Relaxed surfaces of Sr2As7I (P21/m)

Miller indices refer to the conventional cell with roughly a = 6.6 Å, b = 7.0 Å, c = 12.2 Å, beta = 94.5°. A slab's termination, or an adsorbate's site, needn't be the most stable one. Unless it was free, the lattice is the bulk crystal's, which may come from another functional.

A (010) slab (28 As, 4 I and 8 Sr atoms), relaxed in r2SCAN:
40
Lattice="6.5643 0 0 0.816 12.0555 0 0 0 29.8218" pbc="T T F"
As 3.082 3.787 7.636
As 4.68 2.22 8.316
As 1.454 3.456 9.386
I 1.244 7.399 9.427
As 3.52 0.507 9.642
As 1.224 1.044 9.671
Sr 5.163 5.266 9.721
Sr 6.778 10.521 10.22
As 4.627 2.304 10.943
As 4.656 8.361 11.181
As 2.805 3.804 11.356
As 2.942 9.851 11.882
Sr 0.837 1.878 13
Sr 2.5 6.624 13.004
I 6.109 5.007 13.126
As 6.152 8.616 13.096
As 4.028 11.58 13.225
As 6.346 11.031 13.381
As 2.896 9.751 14.44
As 2.74 3.843 14.894
As 4.64 8.213 14.928
As 4.484 2.304 15.381
As 1.035 1.024 16.441
As 3.353 0.475 16.597
As 1.228 3.439 16.725
I 1.271 7.049 16.696
Sr 4.88 5.431 16.818
Sr 6.544 10.177 16.822
As 4.439 2.204 17.94
As 4.575 8.251 18.466
As 2.724 3.694 18.641
As 2.753 9.751 18.879
Sr 0.602 1.535 19.602
Sr 2.217 6.789 20.101
As 6.156 11.012 20.15
As 3.86 11.548 20.18
I 6.137 4.657 20.395
As 5.927 8.6 20.435
As 2.7 9.836 21.505
As 4.298 8.268 22.186

A (111) slab (42 As, 6 I and 12 Sr atoms), relaxed in r2SCAN:
60
Lattice="9.7021 0 0 -4.7087 13.2239 0 0 0 28.1329" pbc="T T F"
As 1.216 6.106 7.58
As -0.454 12.706 7.731
As 3.604 6.296 7.817
I 7.481 4.016 8.441
As -0.231 10.347 8.468
As 4.005 8.41 8.941
As 2.516 0.396 9.106
Sr 5.163 11.33 9.291
As 1.395 11.996 9.32
Sr 0.93 3.559 9.664
As 0.521 6.869 9.681
As 3.873 4.965 9.819
Sr 5.187 2.084 9.958
As -1.753 10.066 10.31
Sr 6.552 6.704 10.494
As 2.303 8.287 10.596
I 8.963 0.847 10.976
As -1.789 12.341 11.17
As 2.376 5.953 11.385
As 0.589 12.557 11.514
As 6.513 3.973 12.188
As 4.714 10.461 12.316
As -0.817 4.329 12.383
I 3.047 2.411 12.848
Sr 0.47 9.649 13.012
As 5.023 8.174 13.117
As -0.804 6.605 13.169
As 3.11 11.461 13.744
As -3.002 9.845 13.817
Sr -3.705 13.207 14.002
Sr 6.448 1.321 14.131
As 5.745 4.683 14.316
As -0.367 3.068 14.389
As 7.422 6.355 15.016
As 3.547 7.923 14.964
Sr 2.273 4.88 15.121
I -0.304 12.117 15.285
As 3.56 10.2 15.75
As 7.732 4.067 15.817
As 5.933 10.556 15.945
As 2.154 1.971 16.619
As 0.367 8.575 16.747
As 4.533 2.188 16.963
I 8.191 0.458 17.157
As 0.44 6.242 17.537
Sr 5.894 7.824 17.638
As 4.496 4.462 17.823
Sr -2.444 12.445 18.175
As -1.129 9.564 18.314
As 2.222 7.66 18.452
Sr 1.813 10.97 18.469
As 1.349 2.533 18.812
Sr 7.283 3.198 18.842
As 4.936 0.909 19.026
As -1.262 6.119 19.192
As 2.974 4.182 19.665
I 4.964 10.513 19.692
As -0.861 8.233 20.316
As 3.197 1.823 20.402
As 1.527 8.423 20.552

A (101) slab (28 As, 4 I and 8 Sr atoms), relaxed in r2SCAN:
40
Lattice="7.1443 0 0 0 14.1352 0 0 0 27.0133" pbc="T T F"
I 1.786 3.155 7.866
As 1.786 9.697 7.891
As 0.51 11.818 8.021
As 3.062 11.818 8.021
Sr 1.786 0.374 9.686
As 5.358 3.635 9.921
As 1.786 8.81 10.113
As 3.672 11.961 10.327
As 7.045 11.961 10.327
Sr 1.786 5.156 10.507
As 5.358 5.823 10.976
Sr 5.358 9.227 10.956
As 0.005 2.597 11.143
As 3.567 2.597 11.143
As 1.786 10.876 11.375
Sr 5.358 0.079 12.264
As 5.358 5.151 13.27
I 1.786 14.078 13.304
As 4.073 3.063 13.421
As 6.643 3.063 13.421
As 0.501 8.071 13.593
As 3.071 8.071 13.593
As 1.786 5.983 13.743
I 5.358 11.19 13.709
Sr 1.786 11.055 14.749
As 5.358 0.258 15.638
As 3.578 8.536 15.87
As 7.139 8.536 15.87
As 1.786 5.31 16.037
Sr 1.786 1.907 16.057
Sr 5.358 5.977 16.506
As 0.1 13.308 16.686
As 3.472 13.308 16.686
As 5.358 2.324 16.9
As 1.786 7.498 17.093
Sr 5.358 10.76 17.328
As 4.082 13.451 18.992
As 6.634 13.451 18.992
As 5.358 1.436 19.123
I 5.358 7.978 19.147

A (100) slab (28 As, 4 I and 8 Sr atoms), relaxed in r2SCAN:
40
Lattice="7.1443 0 0 0 12.0831 0 0 0 30.1466" pbc="T T F"
I 1.786 6.522 7.908
As 5.358 10.308 9.335
Sr 1.786 9.424 9.446
As 5.358 7.904 9.56
As 0.501 1.879 10.574
As 3.071 1.879 10.574
Sr 1.786 5.033 10.838
As 3.598 7.579 11.158
As 7.119 7.579 11.158
As 1.786 12.07 11.496
As 5.358 10.877 11.661
As 3.682 3.079 12.544
As 7.034 3.079 12.544
As 4.072 9.162 12.87
As 6.645 9.162 12.87
Sr 5.358 5.968 13.29
As 1.786 0.22 13.872
As 1.786 2.63 13.967
Sr 5.358 0.864 14.295
I 1.786 6.375 14.264
I 5.358 3.934 15.883
Sr 1.786 9.446 15.852
As 5.358 7.68 16.179
As 5.358 10.09 16.274
Sr 1.786 4.342 16.857
As 0.5 1.147 17.277
As 3.073 1.147 17.277
As 0.11 7.231 17.602
As 3.462 7.231 17.602
As 1.786 11.516 18.485
As 5.358 10.323 18.65
As 0.025 2.731 18.989
As 3.547 2.731 18.989
Sr 5.358 5.277 19.309
As 4.073 8.431 19.573
As 6.644 8.431 19.573
As 1.786 2.406 20.587
Sr 5.358 0.886 20.7
As 1.786 0.001 20.812
I 5.358 3.787 22.238

A (102) slab (42 As, 6 I and 12 Sr atoms), relaxed in r2SCAN:
60
Lattice="7.1443 0 0 0 18.4334 0 0 0 27.6836" pbc="T T F"
As 5.358 10.511 7.692
As 1.786 16.211 7.657
As 0.505 18.249 8.215
As 3.067 18.249 8.215
As 0.009 9.022 8.331
As 3.563 9.022 8.331
I 5.358 3.017 8.927
Sr 5.358 6.29 8.896
Sr 1.786 11.584 9.143
I 1.786 5.509 9.456
As 5.358 12.103 9.505
As 1.786 14.885 9.644
Sr 1.786 2.206 10.324
Sr 5.358 15.232 10.513
As 3.627 17.952 10.523
As 7.089 17.952 10.523
As 4 8.72 10.64
As 6.716 8.72 10.64
As 1.786 16.622 11.33
As 5.358 10.63 11.377
As 5.358 5.325 11.923
As 1.786 11.381 12.217
As 0.07 3.972 12.62
As 3.502 3.972 12.62
Sr 5.358 1.184 12.823
Sr 1.786 6.763 12.78
As 0.489 13.391 12.781
As 3.083 13.391 12.781
As 5.358 7.067 13.599
I 5.358 16.322 13.677
I 1.786 0.681 14.007
As 1.786 9.936 14.085
As 4.061 3.612 14.902
As 6.655 3.612 14.902
Sr 5.358 10.241 14.903
Sr 1.786 15.819 14.861
As 3.642 13.031 15.064
As 7.074 13.031 15.064
As 5.358 5.623 15.467
As 1.786 11.678 15.76
As 1.786 6.373 16.306
As 5.358 0.381 16.353
As 0.428 8.283 17.044
As 3.144 8.283 17.044
Sr 1.786 1.772 17.171
As 0.055 17.485 17.161
As 3.517 17.485 17.161
Sr 5.358 14.798 17.36
As 5.358 2.118 18.039
As 1.786 4.9 18.178
I 5.358 11.494 18.228
Sr 5.358 5.419 18.541
Sr 1.786 10.714 18.788
I 1.786 13.986 18.756
As 3.581 7.981 19.353
As 7.135 7.981 19.353
As 4.077 17.188 19.468
As 6.64 17.188 19.468
As 5.358 0.793 20.027
As 1.786 6.493 19.991
